Relaxed crystal structures

CaNiN (P42/mmc), relaxed in OFR2:
{"group": "P4_2/mmc", "cell": {"a": 3.519, "c": 6.993}, "sites": [["Ca", "2e", 0, 0, 0.25], ["Ni", "2b", 0.5, 0.5, 0], ["N", "2c", 0, 0.5, 0]]}

ZnSnN2 (Pna21), relaxed in PBEsol:
{"group": "Pna2_1", "cell": {"a": 5.833, "b": 6.713, "c": 5.465}, "sites": [["Zn", "4a", 0.083, 0.625, 0], ["Sn", "4a", 0.0884, 0.1248, 0.0002], ["N", "4a", 0.0834, 0.1269, 0.3804], ["N", "4a", 0.0789, 0.623, 0.3731]]}

Mg2FeMoN4 (Pc), relaxed in r2SCAN:
{"group": "Pn", "cell": {"a": 6.657, "b": 5.771, "c": 5.202, "beta": 89.78}, "sites": [["Fe", "2a", 0.248, 0.3316, 0.994], ["Mg", "2a", 0.752, 0.3339, 0.9978], ["Mg", "2a", -0.0006, 0.1651, 0.4964], ["Mo", "2a", -0.0019, 0.8258, 1.0062], ["N", "2a", 0.9948, 0.8266, 0.3634], ["N", "2a", 0.0023, 0.1353, 0.8995], ["N", "2a", 0.266, 0.323, 0.3875], ["N", "2a", 0.7326, 0.3325, 0.4019]]}
